Relaxed structures from a DFT study of these cases:
- an O vacancy near the interface of amorphous HfO2 on amorphous InGaZn4O7
- an O vacancy with added F near the interface of amorphous HfO2 on amorphous InGaZn4O7

They can include metastable forms and reference structures, such as a clean host or a free molecule. Learned potentials proposed many of the starting structures, and made any amorphous part.

A periodic cell (FGa11Hf40In11O156Zn44, charge +1), relaxed in HSE06:
263
Lattice="11 0 0 0 11 0 0 0 26.5684" pbc="T T T"
O 4.417 8.628 0.073
O 10.96 7.124 0.548
O 2.97 6.48 0.615
In 1.478 2.537 0.849
O 6.794 8.979 0.881
O 9.723 9.504 0.89
Zn 0.151 10.811 1.038
Zn 7.341 7.107 1.092
O 6.171 5.548 1.308
Zn 2.864 8.391 1.336
Zn 5.896 1.808 1.424
O 1.882 9.996 1.39
O 1.313 4.498 1.46
O 5.173 10.989 1.493
In 7.99 10.522 1.552
Zn 4.404 5.998 1.928
O 10.863 1.596 2.014
Zn 3.326 0.078 2.134
Zn 10.167 7.913 2.186
O 7.804 1.438 2.277
Zn 5.554 9.181 2.447
O 2.616 1.869 2.474
O 5.369 3.242 2.593
O 8.88 4.113 2.683
Zn 6.901 4.364 2.696
Ga 9.293 2.355 2.758
O 8.423 7.228 2.78
O 4.252 7.834 2.778
Zn 1.467 5.178 3.221
O 3.446 5.461 3.618
O 7.054 9.952 3.563
Zn 0.974 1.837 3.719
In 3.716 3.215 3.743
O 0.095 6.484 3.675
O 10.263 9.144 3.934
O 3.971 10.551 3.984
In 9.025 5.68 4.122
Zn 5.764 0.203 4.392
O 1.713 3.528 4.433
Zn 8.192 8.625 4.391
O 9.935 1.851 4.494
Ga 3.701 7.145 4.457
O 7.068 4.849 4.624
O 2.196 8.318 4.604
Zn 10.107 10.915 4.724
Ga 0.402 7.918 4.792
O 4.98 2.057 5.048
O 1.264 0.292 5.094
Ga 2.725 10.023 5.161
Zn 6.327 3.347 5.494
O 8.244 7.165 5.67
O 5.038 7.394 5.667
Zn 0.979 4.617 5.934
O 9.988 4.912 5.86
Zn 9.515 3.017 6.091
Zn 6.492 6.126 6.058
O 8.9 10.422 6.151
O 6 10.839 6.382
O 2.221 5.973 6.469
O 0.029 7.895 6.58
Ga 1.161 1.304 6.662
Zn 4.636 1.268 6.777
O 7.729 2.39 6.766
Zn 5.333 8.976 6.756
O 0.395 2.924 6.935
O 5.346 4.507 6.911
O 3.325 9.565 6.863
Ga 7.66 0.481 6.969
In 9.44 6.519 7.312
O 2.82 1.141 7.439
Zn 10.153 9.517 7.377
Zn 3.67 5.238 7.498
O 0.157 0.199 7.744
Zn 1.836 7.476 7.687
O 7.648 5.45 7.994
O 6.329 8.304 8.345
In 6.57 3.598 8.417
Ga 2.63 10.4 8.449
O 5.219 1.982 8.525
Zn 0.621 3.851 8.712
O 10.7 5.565 8.73
O 7.662 0.208 8.785
O 9.388 8.348 8.779
O 2.582 4.072 8.949
O 3.49 6.838 8.918
O 1.465 8.999 8.876
Zn 3.291 2.279 9.209
Ga 0.225 0.864 9.462
Zn 4.623 8.322 9.454
Zn 5.739 0.464 9.594
In 6.734 6.386 9.572
O 4.183 10.217 9.56
O 10.684 2.542 9.812
In 7.695 9.28 9.799
O 2.022 0.686 9.852
O 5.342 4.833 10.049
In 10.93 8.916 10.341
O 7.345 3.06 10.419
O 10.072 10.852 10.424
Zn 8.227 1.301 10.48
In 3.28 5.427 10.458
Ga 10.277 5.893 10.461
O 6.081 7.884 10.822
O 8.426 6.079 10.868
O 4.009 2.032 11.081
O 0.503 7.091 11.121
O 6.856 10.95 11.152
Zn 5.535 3.299 11.353
O 8.898 8.826 11.501
In 3.306 10.91 11.503
Zn 8.413 4.226 11.601
O 10.409 4.51 11.7
Zn 10.783 2.586 11.755
O 1.556 9.757 11.942
O 2.242 4.556 12.107
O 3.704 6.715 12.151
Zn 2.103 7.922 12.204
Zn 2.683 2.672 12.336
Zn 9.303 10.581 12.266
O 9.075 1.599 12.368
O 4.507 9.447 12.375
Zn 8.31 7.316 12.54
Ga 5.172 7.777 12.477
O 1.042 1.747 12.949
Zn 6.074 10.594 12.887
Zn 0.493 5.463 13.082
O 5.164 3.927 13.201
O 4.363 0.715 13.426
O 6.534 6.999 13.441
O 8.192 4.147 13.544
Zn 3.476 5.103 13.588
Zn 0.998 10.774 13.686
O 1.395 7.116 13.81
O 9.581 6.644 13.884
O 10.152 9.957 13.887
Ga 8.57 2.416 13.972
Zn 6.481 5.053 14.021
F 6.761 1.805 14.071
O 2.966 2.953 14.345
O 7.087 9.668 14.278
Zn 10.747 8.119 14.362
O 10.874 4.204 14.611
Hf 4.807 2.282 14.756
O 4.503 8.232 14.806
Zn 4.09 10.236 14.771
O 2.197 9.695 14.887
Hf 1.088 2.621 14.988
O 9.483 1.578 15.277
Hf 9.281 5.274 15.379
O 3.09 5.702 15.41
Hf 8.718 10.319 15.39
Hf 2.578 7.683 15.46
Hf 6.48 7.86 15.536
O 1.027 0.791 15.564
O 7.278 5.906 15.629
O 4.747 0.776 16.119
O 5.107 3.823 16.054
O 8.463 8.367 16.078
O 8.199 3.743 16.217
O 0.651 7.964 16.19
O 7.534 0.544 16.486
O 10.237 10.005 16.632
O 1.828 3.299 16.75
Hf 1.313 10.267 16.887
O 5.401 6.625 17.017
O 5.898 9.159 17.01
O 9.825 6.049 17.137
Hf 3.369 4.643 17.153
O 2.91 8.813 17.207
Hf 8.731 2.078 17.31
Hf 6.614 4.758 17.407
Hf 10.092 8.059 17.491
Hf 5.881 0.127 17.691
O 1.954 0.711 18.066
O 10.258 3.53 18.084
Hf 4.497 7.983 18.191
O 10.206 1.048 18.299
O 2.963 6.272 18.266
O 7.276 2.977 18.383
Hf 0.927 2.317 18.507
O 4.894 4.313 18.501
O 0.313 9.418 18.67
O 7.702 5.876 18.755
O 7.589 0.439 18.938
O 8.725 8.723 18.897
O 4.779 9.922 18.977
O 2.349 3.84 19.138
O 5.121 1.523 19.214
Hf 9.574 5.127 19.206
O 0.296 6.879 19.312
Hf 9.399 10.634 19.587
O 5.641 7.455 19.829
Hf 4.203 3.253 20.087
Hf 1.853 5.705 20.065
Hf 7.675 7.704 20.281
Hf 7.241 2.046 20.371
O 8.683 3.683 20.426
Hf 1.092 8.798 20.388
O 0.685 2.02 20.509
Hf 4.38 0.004 20.567
O 2.774 7.583 20.595
O 2.423 10.328 20.583
O 10.988 4.692 20.713
O 9.029 1.168 20.847
O 9.017 6.438 20.923
O 5.899 3.465 21.104
O 10.908 10.372 21.065
O 3.359 1.692 21.188
O 3.541 4.978 21.176
O 8.382 9.547 21.271
O 6.204 0.524 21.398
Hf 10.084 2.767 21.56
Hf 4.707 7.427 21.671
Hf 1.609 0.734 21.861
O 4.737 9.478 21.895
O 6.737 8.008 22.139
O 10.978 8.014 22.062
O 1.409 5.967 22.302
Hf 10.228 5.921 22.47
O 7.798 2.538 22.649
O 5.738 5.921 22.625
Hf 6.632 10.055 22.701
O 10.859 1.181 22.937
O 1.717 3.249 22.946
Hf 9.916 9.887 22.86
Hf 6.537 4.107 22.976
O 1.636 9.747 23.028
Hf 2.932 4.679 23.122
O 10.3 3.974 23.187
O 8.275 5.514 23.417
O 3.571 7.327 23.35
Hf 1.543 7.727 23.472
O 8.307 10.908 23.547
O 4.616 3.514 23.627
O 2.373 1.008 23.799
O 8.857 8.291 23.779
Hf 7.131 7.105 24.088
O 5.741 0.616 24.214
Hf 0.542 2.477 24.5
O 10.96 6.738 24.47
O 6.089 8.916 24.473
Hf 7.755 1.528 24.631
O 2.452 5.705 24.825
O 10.791 9.693 24.756
Hf 4.069 1.909 24.851
Zn 9.147 4.158 24.887
O 7.195 3.601 24.954
Hf 1.859 10.447 25.03
O 9.545 2.122 25.082
O 5.619 6.13 25.232
O 2.148 8.418 25.291
Hf 3.927 7.164 25.436
O 2.406 2.933 25.591
Hf 9.861 8.115 25.648
O 3.688 0.051 25.75
O 10.994 4.124 25.73
O 8.204 7.014 25.899
O 0.822 0.914 26.045
Hf 5.581 10.204 26.03
Zn 5.926 4.416 26.249
O 7.304 0.395 26.288
O 5.13 2.618 26.366
Hf 1.101 5.656 26.389

A periodic cell (FGa11Hf40In11O156Zn44, charge +1), relaxed in HSE06:
263
Lattice="11 0 0 0 11 0 0 0 26.5684" pbc="T T T"
O 4.414 8.617 0.085
O 10.959 7.115 0.549
O 2.968 6.476 0.622
In 1.483 2.527 0.847
O 6.795 8.974 0.884
O 9.727 9.498 0.884
Zn 0.162 10.799 1.041
Zn 7.346 7.103 1.096
O 6.174 5.546 1.306
Zn 5.9 1.801 1.421
Zn 2.866 8.384 1.353
O 1.879 9.982 1.44
O 1.316 4.488 1.464
In 7.996 10.518 1.55
O 5.171 10.983 1.495
Zn 4.412 6.004 1.934
O 10.87 1.591 2.01
Zn 3.329 0.073 2.15
Zn 10.177 7.914 2.186
O 7.814 1.436 2.272
O 2.624 1.87 2.475
Zn 5.558 9.178 2.454
O 5.379 3.242 2.582
O 8.887 4.115 2.686
Zn 6.909 4.365 2.695
Ga 9.302 2.357 2.752
O 8.432 7.233 2.781
O 4.257 7.832 2.795
Zn 1.478 5.179 3.219
O 3.456 5.461 3.622
O 7.062 9.955 3.56
Zn 0.984 1.845 3.717
In 3.727 3.22 3.737
O 0.108 6.49 3.674
O 10.274 9.149 3.931
O 3.986 10.558 3.997
In 9.034 5.687 4.122
Zn 5.78 0.209 4.39
O 1.725 3.533 4.437
Zn 8.205 8.635 4.391
O 9.953 1.86 4.487
Ga 3.705 7.14 4.479
O 7.074 4.868 4.619
O 2.207 8.327 4.62
Zn 10.127 10.924 4.712
Ga 0.413 7.925 4.79
O 5 2.068 5.035
O 1.28 0.299 5.097
Ga 2.74 10.03 5.173
Zn 6.34 3.362 5.491
O 8.253 7.178 5.672
O 5.047 7.41 5.683
Zn 0.998 4.634 5.934
O 10.002 4.928 5.862
Zn 9.537 3.03 6.082
Zn 6.501 6.141 6.064
O 8.909 10.438 6.133
O 2.25 5.999 6.441
O 6.016 10.851 6.381
O 0.039 7.907 6.581
Ga 1.178 1.318 6.66
O 7.749 2.418 6.748
Zn 4.65 1.285 6.761
Zn 5.349 8.991 6.771
O 0.412 2.939 6.936
O 5.357 4.528 6.902
O 3.344 9.576 6.879
Ga 7.678 0.511 6.95
In 9.442 6.532 7.315
O 2.839 1.154 7.438
Zn 10.163 9.537 7.353
Zn 3.681 5.255 7.5
O 0.167 0.216 7.739
Zn 1.877 7.51 7.658
O 7.634 5.508 8.022
In 6.585 3.644 8.415
O 6.333 8.337 8.385
O 5.244 2.017 8.488
Ga 2.654 10.424 8.464
Zn 0.622 3.862 8.717
O 10.683 5.567 8.738
O 7.697 0.247 8.763
O 9.402 8.376 8.769
O 2.583 4.1 8.932
O 3.497 6.85 8.917
O 1.494 9.015 8.864
Zn 3.309 2.315 9.195
Ga 0.248 0.884 9.455
Zn 4.614 8.331 9.488
Zn 5.735 0.519 9.58
In 6.719 6.436 9.625
O 4.196 10.233 9.598
O 10.67 2.548 9.815
In 7.714 9.324 9.774
O 2.038 0.711 9.852
O 5.35 4.861 10.057
In 10.946 8.923 10.293
Zn 8.277 1.339 10.441
O 7.364 3.086 10.405
O 10.111 10.85 10.413
In 3.292 5.44 10.467
Ga 10.261 5.904 10.465
O 8.419 6.102 10.889
O 6.02 7.929 10.888
O 4.058 2.06 11.026
O 0.475 7.115 11.112
O 6.881 10.998 11.088
Zn 5.552 3.313 11.341
O 8.862 8.87 11.511
In 3.335 10.941 11.52
Zn 8.409 4.241 11.613
O 10.405 4.523 11.703
Zn 10.799 2.606 11.76
O 1.6 9.761 11.938
O 2.269 4.535 12.088
O 3.673 6.781 12.149
Zn 2.039 7.907 12.199
O 9.082 1.582 12.349
Zn 9.43 10.595 12.264
Zn 2.742 2.626 12.384
Zn 8.304 7.343 12.552
Ga 5.124 7.822 12.593
O 4.644 9.605 12.554
Zn 6.402 10.42 12.793
O 1.032 1.775 12.966
Zn 0.492 5.433 13.095
O 5.154 3.907 13.198
O 3.904 0.898 13.416
O 6.544 6.981 13.446
O 8.162 4.097 13.543
Zn 3.438 5.086 13.613
Zn 1.054 10.789 13.693
O 1.384 7.075 13.811
O 9.561 6.625 13.89
O 10.199 9.935 13.897
F 6.679 1.696 13.963
Ga 8.512 2.357 13.951
Zn 6.467 5.044 14.004
O 7.163 9.597 14.297
O 2.918 3.116 14.411
Zn 10.746 8.085 14.377
O 10.856 4.193 14.614
Zn 4.095 10.23 14.599
Hf 4.741 2.269 14.714
O 4.533 8.166 14.743
O 2.217 9.667 14.876
Hf 1.074 2.623 14.993
O 9.451 1.534 15.251
Hf 9.266 5.25 15.383
O 3.099 5.71 15.439
Hf 2.589 7.676 15.449
Hf 8.771 10.29 15.41
O 1.042 0.78 15.567
O 7.266 5.863 15.632
Hf 6.505 7.819 15.556
O 4.782 0.707 16.021
O 5.075 3.773 16.059
O 8.491 8.327 16.102
O 8.188 3.705 16.209
O 0.665 7.926 16.189
O 7.542 0.497 16.481
O 10.273 9.972 16.647
O 1.783 3.289 16.783
Hf 1.342 10.251 16.886
O 5.407 6.6 17.021
O 5.9 9.123 17.006
Hf 3.349 4.611 17.149
O 9.827 6.01 17.14
O 2.925 8.779 17.194
Hf 8.718 2.05 17.304
Hf 6.597 4.718 17.403
Hf 10.133 8.014 17.513
Hf 5.868 0.093 17.655
O 1.959 0.697 18.072
O 10.232 3.495 18.089
Hf 4.496 7.946 18.196
O 10.196 1.016 18.292
O 2.968 6.24 18.287
O 7.258 2.936 18.373
Hf 0.911 2.294 18.514
O 4.878 4.287 18.499
O 7.69 5.83 18.742
O 0.354 9.386 18.669
O 7.571 0.4 18.931
O 8.749 8.692 18.906
O 4.766 9.9 18.959
O 5.107 1.499 19.196
O 2.332 3.814 19.159
Hf 9.558 5.099 19.204
O 0.28 6.849 19.298
Hf 9.387 10.611 19.583
O 5.646 7.438 19.834
Hf 4.192 3.233 20.087
Hf 1.847 5.683 20.068
Hf 7.674 7.697 20.292
Hf 7.225 2.016 20.355
O 8.663 3.655 20.421
Hf 1.095 8.786 20.4
O 0.66 2.003 20.517
Hf 4.373 10.984 20.549
O 2.77 7.565 20.597
O 2.417 10.316 20.579
O 10.967 4.675 20.723
O 9.009 1.141 20.843
O 9.001 6.414 20.923
O 5.892 3.434 21.104
O 10.896 10.354 21.062
O 3.35 1.672 21.179
O 3.54 4.965 21.178
O 8.368 9.528 21.27
O 6.189 0.509 21.396
Hf 10.052 2.744 21.57
Hf 4.703 7.407 21.673
Hf 1.6 0.722 21.855
O 4.729 9.46 21.886
O 6.728 7.994 22.149
O 10.966 7.991 22.064
O 1.405 5.949 22.303
Hf 10.223 5.9 22.465
O 5.738 5.901 22.625
O 7.813 2.525 22.651
Hf 6.614 10.044 22.708
O 10.853 1.161 22.943
Hf 9.905 9.871 22.859
O 1.72 3.24 22.953
Hf 6.538 4.088 22.97
O 1.63 9.725 23.013
Hf 2.935 4.669 23.127
O 10.297 3.954 23.194
O 8.274 5.5 23.419
O 3.566 7.306 23.35
Hf 1.535 7.707 23.474
O 8.298 10.893 23.546
O 4.616 3.498 23.625
O 2.375 0.992 23.787
O 8.848 8.281 23.785
Hf 7.126 7.089 24.091
O 5.738 0.599 24.212
Hf 0.54 2.467 24.499
O 10.956 6.723 24.475
O 6.074 8.899 24.479
Hf 7.755 1.515 24.633
O 10.791 9.675 24.747
Hf 4.068 1.894 24.848
O 2.45 5.694 24.832
Zn 9.145 4.145 24.891
O 7.192 3.587 24.951
Hf 1.855 10.435 25.011
O 9.543 2.107 25.09
O 5.612 6.119 25.234
O 2.151 8.412 25.287
Hf 3.923 7.158 25.441
O 2.405 2.917 25.588
Hf 9.858 8.103 25.649
O 3.681 0.035 25.747
O 10.994 4.109 25.736
O 8.201 7 25.901
O 0.826 0.895 26.042
Hf 5.576 10.192 26.037
O 7.298 0.385 26.289
Zn 5.922 4.405 26.25
O 5.129 2.606 26.361
Hf 1.099 5.645 26.393

A periodic cell (FGa11Hf40In11O157Zn44, charge -1), relaxed in r2SCAN:
264
Lattice="11 0 0 0 11 0 0 0 26.5684" pbc="T T T"
O 4.388 8.604 0.137
O 10.947 7.098 0.557
O 2.952 6.457 0.666
In 1.445 2.499 0.858
O 6.77 8.951 0.918
O 9.711 9.473 0.88
Zn 7.346 7.093 1.121
Zn 0.141 10.768 1.065
O 6.18 5.533 1.313
Zn 5.907 1.778 1.43
O 1.871 9.954 1.418
O 1.276 4.464 1.481
Zn 2.867 8.349 1.465
O 5.175 10.965 1.518
In 7.987 10.491 1.6
O 10.847 1.546 2.045
Zn 4.433 5.994 1.975
Zn 3.322 0.049 2.13
Zn 10.164 7.9 2.185
O 7.797 1.419 2.339
O 2.62 1.843 2.474
Zn 5.533 9.123 2.517
O 5.398 3.232 2.567
O 8.91 4.1 2.679
Zn 6.932 4.349 2.692
Ga 9.295 2.335 2.824
O 8.429 7.225 2.79
O 4.236 7.778 2.873
Zn 1.472 5.158 3.228
O 3.454 5.394 3.602
O 7.052 9.929 3.58
Zn 0.984 1.827 3.732
In 3.74 3.193 3.739
O 0.114 6.49 3.656
O 10.265 9.166 3.902
O 3.992 10.554 3.974
In 9.055 5.674 4.141
Zn 5.784 0.231 4.364
O 1.724 3.51 4.444
O 2.19 8.344 4.544
Zn 8.221 8.666 4.454
O 9.975 1.869 4.554
O 7.093 4.87 4.604
Ga 3.609 7.015 4.616
Zn 10.169 10.927 4.745
Ga 0.406 7.946 4.765
O 5.028 2.049 5.025
O 1.29 0.291 5.09
Ga 2.752 10.017 5.155
Zn 6.389 3.34 5.464
O 8.29 7.175 5.671
O 5.064 7.365 5.685
Zn 1.058 4.668 5.925
O 10.061 4.929 5.886
Zn 6.544 6.127 6.094
O 8.944 10.375 6.133
Zn 9.581 3.027 6.232
O 2.413 6.08 6.226
O 6.011 10.819 6.335
O 0.102 7.923 6.568
Ga 1.233 1.347 6.652
O 7.74 2.375 6.686
Zn 5.38 8.965 6.728
Zn 4.718 1.306 6.789
Ga 7.692 0.464 6.921
O 5.414 4.501 6.863
O 3.305 9.476 6.86
O 0.505 2.991 6.967
In 9.487 6.574 7.334
O 2.9 1.136 7.392
Zn 10.261 9.575 7.415
Zn 3.768 5.286 7.455
Zn 2.006 7.609 7.544
O 0.239 0.261 7.752
O 7.687 5.478 7.974
O 6.378 8.261 8.296
In 6.62 3.618 8.422
O 5.247 2.016 8.53
Ga 2.662 10.406 8.455
O 7.587 0.131 8.703
Zn 0.75 3.965 8.73
O 10.718 5.58 8.744
O 2.738 4.18 8.805
O 3.534 6.885 8.807
O 9.443 8.384 8.767
O 1.5 8.987 8.84
F 9.499 2.131 8.917
Zn 3.24 2.316 9.22
Ga 0.237 1.095 9.443
Zn 4.664 8.336 9.401
Zn 5.766 0.488 9.59
In 6.747 6.441 9.566
O 4.253 10.207 9.556
O 2.092 0.604 9.804
In 7.731 9.308 9.799
O 5.359 4.918 10.034
O 0.705 2.709 10.16
Zn 8.272 1.383 10.326
In 0.012 9.013 10.336
In 3.315 5.506 10.422
O 10.19 10.951 10.405
O 7.312 3.143 10.452
Ga 10.277 5.953 10.468
O 6.109 8.017 10.818
O 8.424 6.16 10.869
O 6.964 0.018 11.102
O 4.005 2.138 11.055
O 0.518 7.14 11.11
Zn 5.535 3.354 11.354
O 8.972 8.909 11.505
In 3.332 10.991 11.498
Zn 8.377 4.296 11.631
O 10.36 4.589 11.734
Zn 10.774 2.681 11.838
O 3.74 6.923 12.044
O 1.596 9.789 11.961
O 2.273 4.67 12.088
Zn 2.092 7.949 12.157
Zn 9.402 10.7 12.212
O 9.096 1.681 12.263
Zn 2.63 2.714 12.328
Zn 8.309 7.419 12.528
Ga 5.198 7.975 12.498
O 4.726 9.752 12.553
Zn 6.378 10.813 12.924
Zn 0.546 5.503 13.049
O 1.005 1.821 13.07
O 5.134 4.038 13.164
O 6.539 7.066 13.408
O 3.725 0.93 13.463
O 8.169 4.151 13.575
Zn 3.475 5.128 13.617
Zn 1.046 10.888 13.688
O 6.537 1.644 13.772
Ga 8.262 2.312 13.835
O 1.391 7.165 13.781
O 9.549 6.708 13.876
O 10.193 10.029 13.866
Zn 6.462 5.118 13.975
Zn 10.745 8.178 14.301
O 7.135 9.622 14.294
O 2.942 3.225 14.374
O 10.934 4.313 14.641
Zn 4.074 10.287 14.596
Hf 4.787 2.255 14.651
O 4.493 8.265 14.753
O 2.158 9.795 14.926
Hf 1.133 2.732 15.012
O 9.284 1.556 15.167
Hf 9.271 5.295 15.327
O 3.105 5.799 15.431
Hf 2.564 7.757 15.42
Hf 8.728 10.362 15.357
Hf 6.488 7.878 15.514
O 7.249 5.927 15.606
O 0.931 0.935 15.715
O 4.767 0.729 16.031
O 5.109 3.798 16.025
O 8.451 8.371 16.101
O 8.206 3.797 16.245
O 0.623 7.98 16.15
O 7.535 0.482 16.559
O 10.218 10.03 16.627
O 1.876 3.351 16.835
Hf 1.285 10.306 16.889
O 5.355 6.566 17.02
O 5.868 9.113 17.02
Hf 3.415 4.675 17.107
O 9.805 6.049 17.122
Hf 8.741 2.089 17.21
O 2.876 8.776 17.214
Hf 6.6 4.723 17.368
Hf 10.064 8.058 17.442
Hf 5.837 0.085 17.666
O 1.96 0.69 18.137
O 10.264 3.53 18.058
Hf 4.459 7.933 18.192
O 10.144 1.046 18.312
O 7.24 2.85 18.322
O 2.975 6.228 18.345
Hf 0.919 2.306 18.516
O 4.889 4.263 18.506
O 7.678 5.813 18.747
O 0.297 9.396 18.652
O 8.731 8.658 18.92
O 7.476 0.266 19.025
O 4.716 9.885 18.972
O 5.084 1.491 19.221
Hf 9.565 5.111 19.183
O 2.302 3.785 19.272
O 0.288 6.837 19.343
Hf 9.35 10.602 19.567
O 5.619 7.415 19.837
Hf 4.181 3.223 20.091
Hf 1.838 5.662 20.103
Hf 7.198 1.975 20.31
Hf 7.648 7.675 20.297
O 8.643 3.624 20.37
Hf 1.048 8.754 20.373
O 0.619 1.983 20.523
O 2.735 7.564 20.649
O 2.382 10.291 20.585
Hf 4.342 10.959 20.568
O 10.931 4.663 20.745
O 8.97 1.108 20.855
O 8.97 6.392 20.943
O 5.893 3.402 21.117
O 10.866 10.328 21.062
O 3.324 1.657 21.2
O 3.586 5.01 21.206
O 8.34 9.502 21.296
O 6.151 0.508 21.441
Hf 10.001 2.729 21.569
Hf 4.678 7.353 21.674
Hf 1.571 0.703 21.849
O 4.701 9.425 21.897
O 10.948 7.971 22.068
O 6.699 7.966 22.166
O 1.399 5.919 22.325
Hf 10.212 5.881 22.474
O 7.857 2.523 22.678
O 5.744 5.865 22.655
Hf 6.587 10.022 22.716
Hf 9.879 9.853 22.856
O 10.828 1.14 22.951
O 1.739 3.24 22.966
Hf 6.539 4.048 22.98
O 1.619 9.713 23.033
Hf 2.958 4.668 23.15
O 10.3 3.925 23.207
O 8.274 5.469 23.448
O 3.567 7.266 23.376
Hf 1.538 7.699 23.461
O 4.622 3.463 23.638
O 8.275 10.87 23.567
O 2.339 0.979 23.807
O 8.832 8.246 23.786
Hf 7.101 7.059 24.101
O 5.723 0.578 24.242
Hf 0.538 2.451 24.491
O 10.959 6.707 24.482
O 6.057 8.876 24.511
Hf 7.753 1.491 24.663
O 10.761 9.668 24.757
Hf 4.051 1.868 24.861
Zn 9.137 4.125 24.901
O 2.46 5.651 24.871
O 7.178 3.562 24.981
Hf 1.829 10.412 25.036
O 9.54 2.082 25.112
O 5.591 6.098 25.262
O 2.134 8.386 25.291
Hf 3.903 7.144 25.485
O 2.392 2.893 25.604
Hf 9.845 8.08 25.649
O 10.982 4.092 25.744
O 3.662 0.01 25.77
O 8.182 6.984 25.917
O 0.799 0.872 26.065
Hf 5.561 10.168 26.069
O 7.289 0.376 26.329
Zn 5.905 4.383 26.274
O 5.109 2.584 26.379
Hf 1.09 5.628 26.411
